Relaxed structures from a DFT study of the gas-phase oxidative addition Ir(acac) + NH3 → IrH(acac)(NH2); acac: acetylacetonate

They can include metastable forms and fragments. Learned potentials proposed many of the starting structures.

A free molecule (5 C, 10 H, 1 Ir, 1 N and 2 O atoms, singlet), relaxed in ωB97X-D3(BJ):
19
pbc="F F F"
Ir 0.454 -0.101 1.461
C 0.521 1.803 -2.22
H 1.187 1.164 -2.823
H 0.905 2.831 -2.197
H -0.472 1.78 -2.696
C 0.414 1.249 -0.83
O 0.686 1.913 0.17
C -0.009 -0.159 -0.596
H 0.326 -0.92 -1.307
C -1.211 -0.439 0.157
C -1.985 -1.717 -0.009
H -2.355 -2.048 0.97
H -2.85 -1.528 -0.665
H -1.366 -2.504 -0.462
O -1.545 0.428 1.051
H 0.224 -1.538 1.994
N 2.019 -0.067 2.499
H 2.69 0.69 2.455
H 2.369 -0.837 3.049

A free molecule (5 C, 10 H, 1 Ir, 1 N and 2 O atoms, triplet), relaxed in ωB97X-D3(BJ):
19
pbc="F F F"
Ir -1.278 -0.476 -1.616
C 2.72 -0.164 0.117
H 3.088 0.148 1.103
H 3.048 -1.195 -0.089
H 3.159 0.48 -0.661
C 1.216 -0.099 0.009
O 0.752 -0.459 -1.126
C 0.465 0.33 1.116
H 1.023 0.607 2.01
C -0.938 0.409 1.198
C -1.577 0.858 2.489
H -2.191 1.75 2.29
H -0.839 1.086 3.269
H -2.256 0.068 2.844
O -1.77 0.13 0.272
H -2.615 0.14 -2.209
N -0.789 -1.103 -3.333
H -1.399 -1.217 -4.129
H 0.182 -1.292 -3.553

The reactants' complex (5 C, 10 H, 1 Ir, 1 N and 2 O atoms, singlet), relaxed in ωB97X-D3(BJ):
19
pbc="F F F"
Ir 0.631 1.07 -1.563
C -3.055 -0.851 -0.675
H -3.374 -1.433 0.2
H -3.73 0.009 -0.804
H -3.143 -1.477 -1.577
C -1.633 -0.356 -0.548
O -1.209 0.327 -1.53
C -0.883 -0.668 0.61
H -1.391 -1.265 1.368
C 0.434 -0.3 0.9
C 1.069 -0.733 2.199
H 1.393 0.156 2.764
H 0.38 -1.321 2.82
H 1.966 -1.336 1.988
O 1.222 0.399 0.158
N 2.573 1.855 -1.6
H 3.147 1.497 -2.358
H 2.605 2.87 -1.629
H 2.998 1.557 -0.723
